Relaxed surfaces of Hf4AuC2N (R-3m)

Miller indices refer to the conventional cell with roughly a = 3.2 Å, c = 36.7 Å. A slab's termination, or an adsorbate's site, needn't be the most stable one. Unless it was free, the lattice is the bulk crystal's, which may come from another functional.

A (0001) slab (1 Au, 2 C, 4 Hf and 1 N atoms), relaxed in PBEsol with the first 3 atoms held:
8
Lattice="3.2418 0 0 -1.6209 2.8075 0 0 0 25.0064" pbc="T T F"
C 0 1.872 10.97
Hf 0 0 12.293
N 1.621 0.936 13.615
Au 0 0 7.645
Hf 1.621 0.936 9.74
Hf 0 1.872 14.948
C 0 0 16.271
Hf 1.621 0.936 17.477

A (01-18) slab (5 Au, 10 C, 20 Hf and 5 N atoms), relaxed in PBEsol:
40
Lattice="3.2418 0 0 0 14.3399 0 0 0 25.3039" pbc="T T F"
Hf 0 4.536 7.516
C 1.621 3.067 7.598
Hf 0 1.419 7.896
Au 1.621 7.019 7.941
N 1.621 14.175 7.898
C 1.621 10.996 8.092
Hf 0 9.491 8.213
Hf 0 12.647 8.155
Hf 1.621 3.2 9.922
C 0 1.63 10.069
Au 0 5.568 10.135
Hf 1.621 0.044 10.227
N 0 12.736 10.249
C 0 9.503 10.428
Hf 1.621 11.099 10.433
Hf 1.621 7.95 10.608
Hf 0 1.716 12.318
C 1.621 0.159 12.487
Hf 0 12.891 12.553
Au 1.621 4.08 12.652
N 1.621 11.25 12.652
C 1.621 8 12.816
Hf 0 9.609 12.751
Hf 0 6.444 12.986
Hf 1.621 0.21 14.696
Hf 1.621 11.401 14.871
C 0 12.997 14.876
Hf 1.621 8.115 15.077
N 0 9.763 15.055
Au 0 2.592 15.169
C 0 6.529 15.235
Hf 1.621 4.96 15.382
Hf 0 9.852 17.149
Hf 0 13.009 17.091
C 1.621 11.503 17.212
Au 1.621 1.14 17.362
Hf 0 6.74 17.407
N 1.621 8.325 17.406
C 1.621 5.093 17.706
Hf 0 3.624 17.788

A (0 1 -1 11) slab (10 Au, 20 C, 40 Hf and 10 N atoms), relaxed in PBEsol with the first 26 atoms held:
80
Lattice="3.2418 0 0 0 31.972 0 0 0 25.7396" pbc="T T F"
C 1.621 8.511 10.994
C 0 24.497 10.994
Hf 0 10.066 11.08
Hf 1.621 26.052 11.08
Au 1.621 12.37 11.796
Au 0 28.356 11.796
Hf 0 14.674 12.512
Hf 1.621 30.66 12.512
C 0 0.244 12.598
C 1.621 16.23 12.598
Hf 1.621 1.859 12.734
Hf 0 17.845 12.734
N 0 3.473 12.87
N 1.621 19.459 12.87
Hf 1.621 5.087 13.005
Hf 0 21.073 13.005
C 0 6.703 13.142
C 1.621 22.689 13.142
Hf 1.621 8.258 13.228
Hf 0 24.244 13.228
Au 0 10.562 13.944
Au 1.621 26.548 13.944
Hf 1.621 12.867 14.66
C 0 14.422 14.746
Hf 0 28.853 14.66
C 1.621 30.408 14.746
Au 0 0.103 7.71
Hf 1.621 2.408 8.254
C 0 3.901 8.32
Hf 0 18.405 8.288
C 1.621 19.874 8.337
Hf 1.621 5.521 8.617
N 0 7.071 8.577
Hf 0 21.51 8.63
N 1.621 23.05 8.581
Hf 1.621 8.637 8.814
C 0 10.313 8.779
Hf 0 24.619 8.813
C 1.621 26.293 8.778
Hf 0 27.758 8.944
Hf 1.621 11.774 8.951
Au 1.621 30.109 9.617
Au 0 14.115 9.725
Hf 0 0.488 10.394
C 1.621 2.061 10.42
Hf 1.621 16.469 10.357
C 0 18.049 10.434
Hf 0 3.652 10.654
N 1.621 5.293 10.698
Hf 1.621 19.632 10.662
N 0 21.281 10.71
Hf 0 6.925 10.913
Hf 1.621 22.912 10.918
Hf 0 0.022 14.826
Hf 1.621 16.007 14.822
N 1.621 1.653 15.041
N 0 17.638 15.03
Hf 0 3.294 15.085
Hf 1.621 19.286 15.078
C 1.621 4.886 15.32
Hf 0 6.459 15.346
C 0 20.869 15.306
Hf 1.621 22.449 15.382
Au 0 24.803 16.015
Au 1.621 8.809 16.122
Hf 0 11.161 16.796
Hf 1.621 27.144 16.788
Hf 0 14.3 16.926
Hf 1.621 30.281 16.926
C 1.621 12.626 16.962
C 0 28.606 16.961
Hf 1.621 1.426 17.123
Hf 0 17.409 17.109
N 1.621 15.869 17.159
N 0 31.847 17.163
C 0 3.045 17.42
C 1.621 19.044 17.403
Hf 1.621 4.538 17.486
Hf 0 20.514 17.452
Au 0 6.843 18.03

A (01-15) slab (8 Au, 16 C, 32 Hf and 8 N atoms), relaxed in PBEsol:
64
Lattice="3.2418 0 0 0 26.1899 0 0 0 25.4885" pbc="T T F"
Au 0 25.911 7.483
Hf 1.621 23.652 7.649
Hf 0 10.527 7.735
C 1.621 9.157 8
C 0 22.254 8.03
Hf 0 7.618 8.628
Hf 1.621 20.707 8.624
N 1.621 6.09 8.886
N 0 19.177 8.874
Hf 0 4.641 9.386
Hf 1.621 17.722 9.38
C 1.621 3.023 9.573
C 0 16.104 9.572
Hf 0 1.566 9.891
Au 0 12.214 9.896
Hf 1.621 14.645 9.938
Au 1.621 25.246 9.972
Hf 1.621 9.753 10.298
Hf 0 22.833 10.292
C 0 8.234 10.73
C 1.621 21.322 10.724
Hf 1.621 6.703 11.147
Hf 0 19.784 11.145
N 0 5.074 11.442
N 1.621 18.163 11.43
Hf 1.621 3.464 11.861
Hf 0 16.566 11.865
C 0 1.887 12.107
C 1.621 14.991 12.117
Hf 1.621 0.381 12.552
Hf 0 13.486 12.557
Au 1.621 11.103 12.731
Au 0 24.169 12.757
Hf 0 8.701 12.936
Hf 1.621 21.786 12.932
C 1.621 7.195 13.381
C 0 20.281 13.371
Hf 0 5.618 13.627
Hf 1.621 18.706 13.623
N 1.621 4.008 14.046
N 0 17.109 14.058
Hf 0 2.38 14.341
Hf 1.621 15.488 14.344
C 1.621 0.848 14.758
C 0 13.95 14.764
Hf 1.621 12.439 15.197
Hf 0 25.519 15.191
Au 0 10.026 15.517
Hf 1.621 7.517 15.598
Hf 0 20.627 15.551
Au 1.621 23.059 15.593
C 0 6.059 15.915
C 1.621 19.169 15.916
Hf 1.621 4.441 16.102
Hf 0 17.55 16.108
N 0 2.992 16.603
N 1.621 16.095 16.614
Hf 1.621 1.464 16.86
Hf 0 14.565 16.865
C 1.621 13.018 17.459
C 0 26.115 17.488
Hf 0 11.621 17.839
Hf 1.621 24.745 17.753
Au 1.621 9.361 18.006
